Relaxed structures from a DFT study of a Si dangling bond (backed by three C) near the interface of SiO2 on the polar faces of 4H-SiC (model 3)

They can include metastable forms and reference structures, such as a clean host or a free molecule. Learned potentials proposed many of the starting structures, and made any amorphous part.

A periodic cell (C91H7O62Si119, charge -1), relaxed in HSE06:
279
Lattice="11.0972 0 0 -0.4268 11.089 0 -0.2774 0.1456 26.3739" pbc="T T T"
C 4.112 4.495 0.612
C 3.269 7.484 0.59
C 8.028 0.79 0.679
C 5.023 1.526 0.708
C 10.124 3.014 0.737
C 7.127 3.766 0.684
C 5.503 9.646 0.685
C 0.033 0.055 0.755
C 1.951 2.183 0.754
C 1.147 5.221 0.752
C 9.29 5.969 0.796
C 6.306 6.711 0.767
C 0.328 8.173 0.798
C 8.508 8.981 0.82
C 2.406 10.412 0.836
Si 3.707 2.751 1.247
Si 9.767 1.266 1.287
Si 6.731 2.028 1.319
Si 0.721 3.498 1.348
Si 8.842 4.244 1.33
Si 5.84 4.983 1.312
Si 2.859 5.741 1.273
Si 5.006 7.941 1.308
Si 4.181 10.885 1.291
Si -0.111 6.457 1.377
Si 8.023 7.205 1.356
Si 2.024 8.659 1.379
Si 10.225 9.446 1.417
Si 7.172 10.183 1.375
Si 1.621 0.544 1.629
C 9.726 1.275 3.204
C 6.723 2.021 3.202
C 3.717 2.761 3.168
C 0.743 3.498 3.234
C 8.85 4.237 3.218
C 5.853 4.98 3.196
C 2.88 5.731 3.179
C 8.012 7.216 3.235
C 5.004 7.941 3.2
C 7.162 10.162 3.242
C 4.164 10.887 3.2
C -0.102 6.459 3.255
C 2.036 8.666 3.261
C 10.173 9.426 3.287
C 1.61 0.542 3.415
Si 8.435 2.509 3.842
Si 5.432 3.255 3.824
Si 2.454 4.002 3.833
Si 7.572 5.475 3.843
Si 4.579 6.215 3.836
Si 6.297 0.297 3.852
Si 3.341 1.047 3.891
Si 0.307 1.792 3.912
Si 10.561 4.736 3.866
Si 1.606 6.944 3.876
Si 9.722 7.696 3.886
Si 6.719 8.431 3.854
Si 3.738 9.168 3.866
Si 8.876 10.652 3.879
Si 0.764 9.885 3.951
C 6.299 0.292 5.739
C 8.435 2.511 5.733
C 5.44 3.255 5.716
C 2.46 4 5.73
C 7.575 5.475 5.731
C 4.585 6.216 5.726
C 6.719 8.427 5.741
C 3.328 1.044 5.77
C 0.318 1.786 5.785
C 10.57 4.739 5.753
C 1.609 6.95 5.761
C 9.718 7.694 5.769
C 3.737 9.172 5.755
C 0.759 9.899 5.818
C 8.867 10.646 5.764
Si 1.609 0.551 6.409
Si 9.711 1.283 6.387
Si 6.722 2.021 6.352
Si 3.74 2.773 6.371
Si 0.756 3.513 6.388
Si 8.862 4.243 6.361
Si 5.864 4.983 6.351
Si 2.886 5.721 6.378
Si -0.097 6.465 6.395
Si 8.006 7.2 6.373
Si 5.012 7.935 6.375
Si 2.038 8.668 6.416
Si 10.141 9.413 6.42
Si 7.155 10.146 6.376
Si 4.17 10.892 6.387
C 6.721 2.017 8.227
C 3.733 2.771 8.244
C 8.872 4.248 8.234
C 5.862 4.983 8.227
C 8.013 7.202 8.247
C 1.605 0.552 8.292
C 9.716 1.278 8.253
C 0.762 3.512 8.267
C 2.883 5.724 8.259
C -0.09 6.475 8.275
C 5.008 7.932 8.254
C 2.033 8.673 8.296
C 10.144 9.418 8.301
C 7.157 10.137 8.255
C 4.162 10.889 8.261
Si 7.156 3.752 8.833
Si 10.989 0.056 8.936
Si 8.009 0.779 8.863
Si 5.003 1.535 8.871
Si 2.04 2.281 8.919
Si 10.146 3.002 8.875
Si 4.152 4.488 8.886
Si 1.18 5.238 8.915
Si 9.3 5.981 8.888
Si 6.308 6.711 8.869
Si 3.306 7.437 8.925
Si 8.445 8.912 8.932
Si 5.446 9.654 8.887
Si 2.456 10.4 8.919
Si 0.327 8.194 8.958
C 8.003 0.767 10.727
C 4.994 1.533 10.746
C 10.148 2.992 10.744
C 7.161 3.754 10.689
C 6.317 6.715 10.732
C 10.982 0.064 10.83
C 2.046 2.287 10.817
C 4.144 4.488 10.769
C 1.175 5.242 10.797
C 9.319 5.985 10.761
C 3.296 7.433 10.825
C 8.456 8.902 10.834
C 5.442 9.648 10.764
C 2.454 10.405 10.805
C 0.334 8.21 10.865
Si 6.723 2.021 11.274
Si 8.882 4.252 11.303
Si 5.873 4.989 11.296
Si 1.601 0.558 11.434
Si 9.67 1.291 11.425
Si 0.74 3.519 11.402
Si 5.024 7.914 11.387
Si 7.158 10.133 11.387
Si 4.17 10.889 11.386
Si 3.761 2.78 11.462
Si 2.867 5.701 11.468
Si -0.091 6.484 11.49
Si 8.031 7.157 11.464
Si 2.043 8.695 11.494
Si 10.146 9.43 11.549
C 6.717 1.999 13.078
C 8.91 4.263 13.117
C 5.853 4.989 13.105
C 1.61 0.596 13.313
C 9.609 1.312 13.345
C 0.711 3.519 13.275
C 5.025 7.885 13.256
C 7.143 10.11 13.255
C 4.191 10.886 13.264
C 3.799 2.786 13.433
C 2.868 5.679 13.417
C -0.055 6.487 13.373
C 8.024 7.102 13.354
C 2.076 8.727 13.422
C 10.158 9.48 13.463
Si 6.329 0.333 13.758
Si 0.24 1.802 13.828
Si 8.285 2.668 13.84
Si 4.631 6.141 13.846
Si 6.754 8.339 13.829
Si 3.361 1.029 13.902
Si 5.654 3.308 13.869
Si 10.522 4.779 13.868
Si 7.54 5.289 13.854
Si 2.39 3.92 14.017
Si 1.634 6.994 14.019
Si 3.849 9.161 13.95
Si 8.793 10.657 13.984
Si 0.787 9.996 14.056
Si 9.719 7.682 14.275
C 7.163 3.742 15.079
O 6.439 0.56 15.374
O 0.102 1.876 15.442
O 3.429 0.859 15.527
O 10.224 4.775 15.503
O 4.84 5.932 15.462
O 6.69 8.259 15.454
O 4.219 9.152 15.584
O 8.454 10.703 15.618
O 2.06 3.646 15.653
O 1.823 7.189 15.656
O 1.022 10.261 15.702
H 7.172 3.739 16.163
Si 7.104 11.1 16.428
Si 1.023 2.665 16.499
Si 5.543 8.749 16.469
Si 2.399 0.184 16.572
Si 10.523 4.895 17.076
Si 4.701 6.05 17.053
Si 1.868 6.766 17.207
O 1.715 1.466 17.32
O 6.291 9.954 17.261
O 7.893 1.195 17.453
O 0.035 3.452 17.509
O 0.583 5.899 17.485
O 3.176 5.878 17.5
O 5.202 7.535 17.486
O 5.504 4.865 17.788
O 2.72 10.555 17.804
O 9.338 5.474 18.029
O 1.835 7.858 18.408
Si 7.597 1.659 18.942
O 7.034 3.171 19.002
Si 5.729 4.106 19.187
Si 9.636 6.276 19.426
O 10.522 7.65 19.432
Si 2.583 10.542 19.41
O 4.474 3.183 19.631
O 6.525 0.682 19.681
Si 0.923 8.223 19.702
O 8.989 1.586 19.769
O 1.166 9.834 19.83
O 3.834 9.628 19.915
O 8.185 6.697 19.986
O 3.069 0.944 20.063
O 6.001 5.221 20.324
O 10.408 5.195 20.376
O 5.885 7.875 20.503
Si 3.852 2.186 20.754
Si 6.786 6.561 20.762
Si 4.782 8.94 21.024
O 1.377 7.636 21.16
Si 6.279 0.604 21.287
Si 9.054 1.674 21.371
O 5.029 1.546 21.667
O 5.586 10.163 21.739
O 2.932 3.056 21.754
O 9.44 3.164 21.804
Si 10.357 4.484 21.817
O 10.116 0.641 22.005
O 7.604 1.236 21.971
O 3.827 8.133 22.038
O 2.796 5.705 22.094
O 7.127 6.386 22.341
Si 2.48 7.285 22.288
O 0.702 4.142 22.432
Si 2.3 4.259 22.619
O 9.635 5.509 22.815
O 8.763 9.628 23.277
Si 8.245 5.989 23.425
Si 9.5 11.059 23.453
O 2.035 7.602 23.854
O -0.129 11.049 24.125
O 2.701 4.194 24.203
O 8.664 7.271 24.294
Si 8.07 8.735 24.434
O 9.017 0.818 24.472
O 7.716 4.934 24.499
O 6.465 8.634 24.537
O 5.257 4.099 24.628
O 7.156 2.437 24.675
O 3.974 9.102 24.696
O 5.951 11.112 24.686
O 4.079 6.394 24.769
Si 3.905 4.814 25.118
Si 3.176 7.725 25.054
Si 7.588 0.995 25.203
Si 6.743 3.876 25.208
Si 5.39 9.677 25.208
Si 0.818 0.401 25.578
O 1.36 1.971 25.727
O 8.554 9.409 25.81
O 1.74 10.559 25.802
H 4.752 1.655 25.984
H 9.882 3.181 26.014
H 0.816 5.359 26.028
H 6.049 6.857 26.047
H 9.044 6.133 26.082
H 0.049 8.331 26.075

A periodic cell (C182H15O124Si238, charge +1), relaxed in HSE06:
559
Lattice="10.6704 11.089 0 -11.524 11.089 0 -0.2774 0.1456 26.3739" pbc="T T T"
C 4.115 4.495 0.613
C 3.269 7.486 0.595
C 3.687 15.584 0.613
C 2.843 18.574 0.595
C -0.972 3.014 0.74
C -5.593 9.646 0.689
C 5.503 9.646 0.689
C -3.495 11.878 0.682
C 7.602 11.878 0.681
C -6.499 12.616 0.71
C 4.598 12.615 0.711
C -1.399 14.102 0.74
C -4.394 14.855 0.685
C 6.703 14.855 0.686
C 0.034 0.055 0.757
C 1.952 2.183 0.757
C 1.149 5.221 0.755
C -1.806 5.969 0.801
C -4.79 6.71 0.771
C 6.307 6.711 0.771
C 0.329 8.173 0.801
C -2.589 8.98 0.823
C 8.508 8.98 0.823
C -8.69 10.413 0.84
C 2.407 10.413 0.841
C -0.393 11.144 0.758
C 1.526 13.272 0.757
C 0.722 16.31 0.755
C -2.233 17.058 0.801
C -0.097 19.262 0.801
Si -7.815 13.841 1.244
Si 3.282 13.841 1.244
Si 0.722 3.499 1.346
Si -2.254 4.244 1.328
Si 2.86 5.741 1.271
Si -6.091 7.942 1.308
Si 5.006 7.942 1.307
Si -6.915 10.885 1.288
Si 4.182 10.886 1.289
Si -1.756 12.354 1.283
Si 9.341 12.354 1.283
Si -4.791 13.117 1.315
Si 6.306 13.117 1.316
Si 0.295 14.587 1.346
Si -2.681 15.333 1.327
Si -5.682 16.071 1.308
Si 5.415 16.071 1.309
Si 2.434 16.83 1.271
Si -0.11 6.457 1.376
Si -3.073 7.205 1.355
Si 2.025 8.66 1.38
Si -0.872 9.447 1.414
Si -3.926 10.183 1.374
Si 7.171 10.183 1.373
Si -0.537 17.546 1.375
Si -3.5 18.294 1.354
Si 1.599 19.749 1.379
Si -1.299 20.536 1.413
Si -9.903 11.635 1.629
Si 1.194 11.634 1.63
C 0.743 3.499 3.238
C -2.247 4.237 3.222
C 2.881 5.731 3.183
C -3.085 7.216 3.239
C -6.092 7.941 3.204
C 5.004 7.942 3.204
C -3.935 10.162 3.246
C 7.162 10.163 3.245
C -6.933 10.888 3.204
C 4.164 10.888 3.204
C -1.798 12.365 3.207
C 9.299 12.365 3.207
C -4.801 13.111 3.205
C 6.297 13.111 3.205
C -7.806 13.851 3.171
C 3.291 13.85 3.171
C 0.316 14.588 3.237
C -2.674 15.326 3.222
C -5.67 16.069 3.199
C 5.427 16.069 3.2
C 2.454 16.82 3.183
C -3.512 18.305 3.239
C -0.101 6.46 3.259
C 2.036 8.666 3.267
C -0.924 9.426 3.29
C -0.528 17.549 3.258
C 1.61 19.755 3.266
C -1.351 20.515 3.29
C -9.913 11.633 3.419
C 1.184 11.632 3.42
Si 2.455 4.002 3.83
Si -3.526 5.475 3.839
Si 4.579 6.216 3.832
Si 6.718 8.433 3.849
Si -5.227 11.387 3.848
Si 5.87 11.387 3.848
Si -3.089 13.598 3.837
Si 8.008 13.599 3.838
Si -6.092 14.345 3.82
Si 5.005 14.345 3.82
Si 2.028 15.091 3.829
Si -3.953 16.564 3.837
Si 4.153 17.305 3.832
Si 0.307 1.794 3.909
Si -0.537 4.737 3.863
Si 1.607 6.944 3.873
Si -1.375 7.697 3.882
Si -4.378 8.432 3.85
Si -7.358 9.169 3.862
Si 3.738 9.17 3.863
Si 0.764 9.886 3.948
Si -2.221 10.652 3.875
Si 8.875 10.653 3.873
Si -8.183 12.138 3.887
Si 2.914 12.138 3.888
Si -0.12 12.882 3.909
Si -0.963 15.825 3.861
Si 1.181 18.033 3.871
Si -1.802 18.786 3.879
Si 0.338 20.975 3.946
C 2.46 4.001 5.734
C -3.523 5.475 5.735
C 4.584 6.217 5.73
C -4.379 8.428 5.744
C 6.718 8.428 5.743
C -5.226 11.383 5.742
C 5.871 11.384 5.742
C -3.09 13.6 5.736
C 8.007 13.601 5.737
C -6.085 14.345 5.72
C 5.012 14.345 5.721
C 2.033 15.09 5.734
C -3.95 16.564 5.734
C 4.157 17.306 5.73
C 0.318 1.788 5.789
C -0.528 4.74 5.757
C 1.609 6.951 5.766
C -1.38 7.695 5.772
C -7.359 9.174 5.757
C 3.737 9.174 5.759
C 0.759 9.901 5.821
C -2.231 10.647 5.766
C 8.866 10.648 5.766
C -8.197 12.135 5.774
C 2.9 12.135 5.774
C -0.109 12.877 5.788
C -0.955 15.828 5.756
C 1.183 18.04 5.764
C -1.807 18.784 5.771
C 0.332 20.99 5.82
Si -4.803 13.11 6.346
Si 6.294 13.111 6.346
Si -5.662 16.072 6.344
Si 5.437 16.072 6.346
Si 0.756 3.515 6.383
Si -2.236 4.243 6.354
Si 2.885 5.721 6.373
Si -0.097 6.465 6.387
Si -3.091 7.2 6.365
Si -6.085 7.936 6.368
Si 5.01 7.936 6.367
Si 2.039 8.669 6.409
Si -0.956 9.414 6.411
Si -3.943 10.148 6.367
Si 7.153 10.149 6.364
Si -6.927 10.894 6.38
Si 4.169 10.894 6.381
Si -9.914 11.643 6.4
Si 1.182 11.642 6.402
Si -1.813 12.372 6.381
Si 9.284 12.374 6.38
Si -7.785 13.863 6.366
Si 3.313 13.863 6.367
Si 0.329 14.602 6.381
Si -2.663 15.33 6.35
Si 2.46 16.809 6.371
Si -0.523 17.553 6.38
Si -3.52 18.289 6.359
Si 1.614 19.758 6.404
Si -1.383 20.505 6.404
C -2.226 4.247 8.237
C -3.084 7.202 8.249
C -4.805 13.106 8.23
C 6.292 13.107 8.231
C -7.792 13.861 8.249
C 3.305 13.861 8.25
C -2.654 15.335 8.234
C -5.663 16.073 8.233
C 5.434 16.074 8.234
C -3.512 18.291 8.247
C 0.761 3.513 8.274
C 2.882 5.724 8.265
C -0.09 6.475 8.278
C -6.088 7.932 8.258
C 5.008 7.933 8.258
C 2.034 8.674 8.299
C -0.953 9.419 8.302
C -3.941 10.139 8.255
C 7.154 10.141 8.255
C -6.935 10.891 8.263
C 4.161 10.891 8.264
C -9.919 11.643 8.298
C 1.178 11.643 8.298
C -1.808 12.368 8.257
C 9.288 12.369 8.258
C 0.334 14.601 8.273
C 2.456 16.813 8.264
C -0.517 17.563 8.276
C 1.61 19.764 8.296
C -1.38 20.509 8.3
Si -3.942 3.753 8.829
Si -4.37 14.839 8.826
Si -0.108 0.061 8.918
Si 2.04 2.284 8.915
Si -0.951 3.004 8.87
Si 4.15 4.488 8.883
Si 1.179 5.239 8.909
Si -1.798 5.979 8.876
Si -4.788 6.711 8.862
Si 6.303 6.71 8.854
Si 3.304 7.437 8.918
Si 0.329 8.195 8.943
Si -2.654 8.914 8.916
Si 8.439 8.917 8.899
Si -5.652 9.656 8.879
Si 5.441 9.657 8.878
Si -8.638 10.402 8.911
Si 2.456 10.401 8.913
Si -0.535 11.145 8.926
Si -3.516 11.869 8.855
Si 7.58 11.873 8.855
Si -6.522 12.625 8.865
Si 4.575 12.625 8.867
Si 1.614 13.37 8.915
Si -1.378 14.089 8.867
Si 3.726 15.577 8.883
Si 0.757 16.325 8.899
Si -2.226 17.063 8.861
Si 2.882 18.526 8.916
Si -0.094 19.285 8.925
C -0.949 2.991 10.749
C -3.936 3.754 10.692
C -4.78 6.715 10.738
C -3.522 11.857 10.726
C 7.575 11.859 10.728
C -6.532 12.624 10.749
C -1.376 14.081 10.748
C -4.363 14.843 10.691
C -5.213 17.803 10.738
C -0.114 0.072 10.839
C 4.144 4.489 10.777
C 1.176 5.242 10.809
C -1.778 5.983 10.76
C 3.297 7.433 10.829
C -2.642 8.903 10.829
C -5.655 9.649 10.764
C 5.441 9.65 10.764
C -8.643 10.406 10.807
C 2.454 10.407 10.808
C -0.542 11.154 10.837
C 4.564 12.625 10.751
C -9.48 13.378 10.824
C 1.617 13.379 10.825
C 3.716 15.579 10.777
C 0.754 16.327 10.807
C -2.208 17.07 10.754
C 2.871 18.522 10.828
C -3.073 19.995 10.822
C 0.336 8.21 10.863
C -0.088 19.299 10.855
Si -2.218 4.248 11.3
Si -5.223 4.986 11.294
Si -4.804 13.107 11.268
Si 6.291 13.113 11.272
Si -2.647 15.328 11.296
Si -5.653 16.069 11.295
Si 0.737 3.518 11.406
Si -3.073 7.158 11.428
Si -6.071 7.919 11.381
Si 5.016 7.922 11.382
Si -3.942 10.136 11.377
Si 7.146 10.146 11.374
Si -6.923 10.892 11.383
Si 4.167 10.895 11.385
Si 1.177 11.649 11.432
Si -9.911 11.652 11.434
Si -1.86 12.379 11.417
Si 9.233 12.389 11.422
Si 0.309 14.601 11.405
Si -0.507 17.56 11.406
Si -3.513 18.247 11.379
Si -1.374 20.535 11.45
Si 2.869 5.703 11.471
Si -0.087 6.48 11.459
Si -9.039 8.7 11.483
Si 2.047 8.699 11.488
Si -0.949 9.438 11.509
Si -7.764 13.868 11.462
Si 3.332 13.87 11.464
Si 2.451 16.794 11.471
C -2.189 4.258 13.121
C -5.243 4.992 13.108
C -4.81 13.088 13.077
C 6.288 13.091 13.081
C -2.618 15.347 13.121
C -5.665 16.082 13.111
C 7.139 10.116 13.25
C 0.708 3.524 13.285
C -6.067 7.884 13.253
C 5.031 7.884 13.254
C -3.956 10.112 13.251
C -6.904 10.889 13.267
C 4.189 10.889 13.27
C -9.918 11.682 13.316
C 1.178 11.687 13.315
C -1.915 12.395 13.341
C 9.184 12.393 13.347
C 0.278 14.62 13.287
C 2.865 5.682 13.431
C -0.06 6.493 13.378
C -3.068 7.108 13.352
C -9.01 8.73 13.422
C 2.083 8.729 13.424
C -7.728 13.877 13.442
C 3.367 13.878 13.444
C 2.434 16.774 13.434
C -0.483 17.582 13.381
C -3.501 18.199 13.364
C -0.942 9.466 13.469
C -1.369 20.554 13.505
Si -1.806 18.788 13.655
Si 0.239 1.805 13.836
Si -2.82 2.665 13.848
Si -4.352 8.354 13.83
Si 6.727 8.374 13.833
Si -5.195 11.424 13.762
Si 5.891 11.434 13.765
Si -0.191 12.889 13.83
Si -3.243 13.737 13.841
Si -0.585 4.768 13.883
Si -3.561 5.27 13.864
Si 4.631 6.141 13.857
Si -8.158 12.119 13.912
Si 2.93 12.12 13.913
Si -5.877 14.389 13.871
Si 5.221 14.398 13.875
Si -1.022 15.841 13.888
Si -3.993 16.329 13.876
Si 4.212 17.233 13.854
Si 2.387 3.92 14.033
Si 1.65 7.004 14.033
Si -1.382 7.688 14.006
Si -7.227 9.168 13.954
Si 3.855 9.167 13.956
Si -2.319 10.663 13.988
Si 8.757 10.682 13.997
Si 1.961 15.008 14.037
Si 1.246 18.104 14.04
Si -10.26 10.005 14.072
Si 0.806 10.001 14.061
C -3.937 3.737 15.087
C -4.361 14.81 15.089
O 0.091 1.87 15.445
O 6.032 11.648 15.378
O -5.065 11.655 15.374
O -0.35 12.973 15.438
O -0.894 4.836 15.51
O -6.237 5.939 15.462
O 4.866 5.936 15.462
H -1.404 7.66 15.487
O 6.725 8.245 15.453
O -4.386 8.253 15.453
O -8.102 11.934 15.533
O 2.99 11.938 15.534
O -1.324 15.987 15.512
O -6.861 9.141 15.583
O 4.249 9.14 15.581
O -2.637 10.683 15.619
O 8.458 10.674 15.627
O 2.047 3.638 15.661
O 1.776 7.211 15.667
O -10.08 10.253 15.71
O 1.01 10.257 15.703
O 1.611 14.734 15.663
O 1.313 18.301 15.673
H -3.934 3.734 16.172
H -4.363 14.794 16.173
Si -3.982 11.105 16.441
Si 7.11 11.105 16.45
Si 1.01 2.657 16.51
Si -5.537 8.743 16.478
Si 5.564 8.734 16.48
Si 0.574 13.745 16.506
Si -9.122 11.27 16.595
Si 1.964 11.267 16.589
Si -0.585 4.894 17.096
Si 4.716 6.039 17.06
Si -1.013 15.991 17.105
Si 4.293 17.136 17.059
Si 1.866 6.767 17.222
Si 1.439 17.857 17.232
O 6.312 9.94 17.261
O -4.793 9.951 17.258
O -9.821 12.548 17.325
O 1.264 12.548 17.32
O 0 3.438 17.498
O 0.596 5.875 17.481
O 3.182 5.884 17.47
O -5.873 7.53 17.488
O 5.232 7.521 17.487
O -3.609 12.286 17.455
O 7.489 12.283 17.46
O -0.446 14.528 17.486
O 0.174 16.96 17.502
O 2.755 16.979 17.463
O -8.379 10.543 17.812
O 2.712 10.546 17.808
O -6.016 15.936 17.781
O 5.078 15.944 17.785
O -1.764 5.504 18.024
O -2.195 16.614 18.021
O 1.831 7.852 18.417
O 1.402 18.947 18.418
Si -3.912 12.749 18.952
Si 7.183 12.752 18.956
O -4.476 14.261 18.987
O 6.616 14.262 18.986
Si -5.786 15.185 19.192
Si 5.308 15.187 19.193
Si -1.468 6.28 19.447
O -0.577 7.65 19.425
Si -8.508 10.541 19.428
Si 2.584 10.54 19.423
O -1.004 18.749 19.427
Si -1.897 17.379 19.453
O -7.041 14.262 19.624
O 4.051 14.263 19.622
Si 0.92 8.222 19.72
O -4.987 11.77 19.678
O 6.109 11.77 19.678
Si 0.494 19.317 19.726
O -9.93 9.837 19.835
O 1.165 9.832 19.832
O -2.519 12.68 19.772
O 8.576 12.683 19.774
O -7.258 9.624 19.915
O 3.838 9.626 19.91
O -2.918 6.702 19.995
O -3.345 17.8 20.002
O -8.453 12.037 20.058
O 2.64 12.036 20.055
O -5.094 5.218 20.32
O -5.517 16.309 20.315
O -0.691 5.184 20.366
O -1.118 16.277 20.36
O -5.223 7.865 20.509
O 5.871 7.867 20.509
Si -4.317 6.557 20.778
Si -7.667 13.276 20.758
Si 3.426 13.275 20.755
Si -4.747 17.648 20.78
Si -6.314 8.939 21.036
Si 4.778 8.941 21.034
O 1.369 7.63 21.169
O 0.944 18.72 21.171
Si -5.236 11.692 21.289
Si 5.858 11.693 21.289
Si -2.459 12.765 21.379
Si 8.636 12.764 21.382
O -5.502 10.162 21.737
O 5.591 10.163 21.737
O -6.49 12.63 21.663
O 4.604 12.632 21.66
O -8.585 14.152 21.748
O 2.507 14.151 21.745
O -1.651 3.166 21.813
Si -0.734 4.486 21.82
O -2.079 14.259 21.805
Si -1.162 15.578 21.817
O -7.281 8.145 22.046
O 3.813 8.147 22.045
O -1.402 11.73 22.01
O 9.692 11.724 22.008
O -3.914 12.331 21.967
O 7.18 12.33 21.968
O 2.803 5.71 22.098
O 2.376 16.799 22.095
Si 2.476 7.286 22.301
Si 2.052 18.374 22.302
O 0.709 4.149 22.428
O -3.976 6.377 22.353
O 0.28 15.243 22.426
O -4.409 17.464 22.355
Si 2.307 4.262 22.62
Si 1.879 15.351 22.619
O -1.458 5.526 22.798
O -1.888 16.622 22.789
O -2.338 9.629 23.281
O 8.763 9.623 23.28
Si -2.846 5.987 23.429
Si -3.275 17.074 23.428
Si -1.595 11.057 23.458
Si 9.502 11.053 23.457
O 2.028 7.603 23.863
O 1.603 18.69 23.863
O -11.224 11.043 24.127
O -0.127 11.043 24.128
O 2.709 4.191 24.204
O 2.281 15.28 24.202
O -2.432 7.269 24.3
O -2.866 18.354 24.304
Si -3.027 8.734 24.437
Si -3.455 19.821 24.437
O -3.355 4.921 24.501
O -4.633 8.627 24.544
O 6.464 8.631 24.542
O -2.505 11.912 24.473
O 8.591 11.905 24.472
O -3.775 16 24.496
O -6.253 15.21 24.625
O 4.842 15.203 24.627
O -7.126 9.104 24.701
O 3.97 9.106 24.701
O -5.143 11.105 24.686
O 5.951 11.109 24.688
O -4.384 13.518 24.679
O 6.723 13.522 24.678
O 4.076 6.401 24.773
O 3.65 17.487 24.773
Si 3.911 4.819 25.116
Si -7.922 7.728 25.059
Si 3.173 7.73 25.058
Si 3.484 15.905 25.116
Si -5.707 9.673 25.209
Si 5.389 9.676 25.208
Si -3.936 12.08 25.203
Si 7.161 12.081 25.202
Si -4.773 14.964 25.205
Si 6.324 14.965 25.206
Si -10.703 11.488 25.578
Si 0.394 11.488 25.579
O 1.363 1.968 25.732
O 0.936 13.057 25.733
O -2.542 9.41 25.814
O 8.556 9.408 25.814
O -9.356 10.556 25.808
O 1.741 10.556 25.808
H -1.215 3.183 26.017
H 0.817 5.359 26.032
H -6.77 12.744 25.986
H 4.327 12.744 25.987
H -1.641 14.271 26.017
H 0.39 16.448 26.031
H -2.053 6.134 26.086
H -5.048 6.858 26.051
H 6.048 6.859 26.05
H 0.051 8.33 26.079
H -2.48 17.223 26.086
H -0.376 19.419 26.078
